Relaxed structures from a DFT study of these cases:
- cleavage on the (100) plane of BaTiO3 (P4mm); tetragonal perovskite structure, cut between atomic planes 1.99 Å apart, with Ti and O outermost on one side and Ba and O on the other
- the (100) surface of BaTiO3 (P4mm); tetragonal perovskite structure, cut between atomic planes 1.99 Å apart, with Ti and O outermost on one side and Ba and O on the other

They can include metastable forms, forms that only their symmetry keeps from distorting, and reference structures, such as a clean host or a free molecule. Many lattices were held, and may come from another functional. Learned potentials proposed many of the starting structures, and made any amorphous part.

The crystal (BaTiO3), relaxed in r2SCAN with the lattice free:
{"group": "P4mm", "cell": {"a": 3.971, "c": 4.118}, "sites": [["Ba", "1a", 0, 0, 0.0002], ["O", "1b", 0.5, 0.5, 0.0404], ["O", "2c", 0, 0.5, 0.5228], ["Ti", "1b", 0.5, 0.5, 0.4818]]}

A slab (4 Ba, 12 O and 4 Ti atoms), relaxed in r2SCAN with the first 5 atoms held:
20
Lattice="3.9714 0 0 0 4.1182 0 0 0 26.4" pbc="T T F"
O 0 1.965 12.207
Ti 1.986 2.134 12.207
O 1.986 3.952 12.207
O 1.986 1.965 14.193
Ba 0 4.117 14.193
Ba 0 0.015 6.333
O 1.986 1.954 6.307
O 0 1.966 8.215
Ti 1.986 2.119 8.182
O 1.986 3.976 8.197
O 1.986 1.966 10.243
Ba 0 4.116 10.243
Ti 1.986 2.136 16.143
O 0 1.948 16.177
O 1.986 3.938 16.174
O 1.986 1.952 18.173
Ba 0 4.096 18.259
Ti 1.986 2.112 20.028
O 1.986 3.872 20.143
O 0 1.9 20.175

A slab (4 Ba, 12 O and 4 Ti atoms), relaxed in r2SCAN with the first 5 atoms held:
20
Lattice="3.9714 0 0 0 4.1182 0 0 0 26.4" pbc="T T F"
O 0 1.965 12.207
Ti 1.986 2.134 12.207
O 1.986 3.952 12.207
O 1.986 1.965 14.193
Ba 0 4.117 14.193
Ba 0.002 0.018 6.334
O 1.983 1.958 6.308
O 3.969 1.968 8.216
Ti 1.991 2.12 8.183
O 1.985 3.979 8.198
O 1.985 1.967 10.243
Ba 0.001 4.116 10.243
Ti 1.922 2.134 16.146
O 0.042 1.953 16.181
O 1.997 3.943 16.175
O 2.011 1.955 18.173
Ba 3.959 4.097 18.258
Ti 1.925 2.112 20.031
O 2.026 3.883 20.143
O 0.087 1.906 20.188

The crystal (BaTiO3), relaxed in PBEsol with the lattice free:
{"group": "P4mm", "cell": {"a": 3.956, "c": 4.046}, "sites": [["Ba", "1a", 0, 0, 0.0029], ["O", "1b", 0.5, 0.5, 0.0331], ["O", "2c", 0, 0.5, 0.5222], ["Ti", "1b", 0.5, 0.5, 0.4875]]}
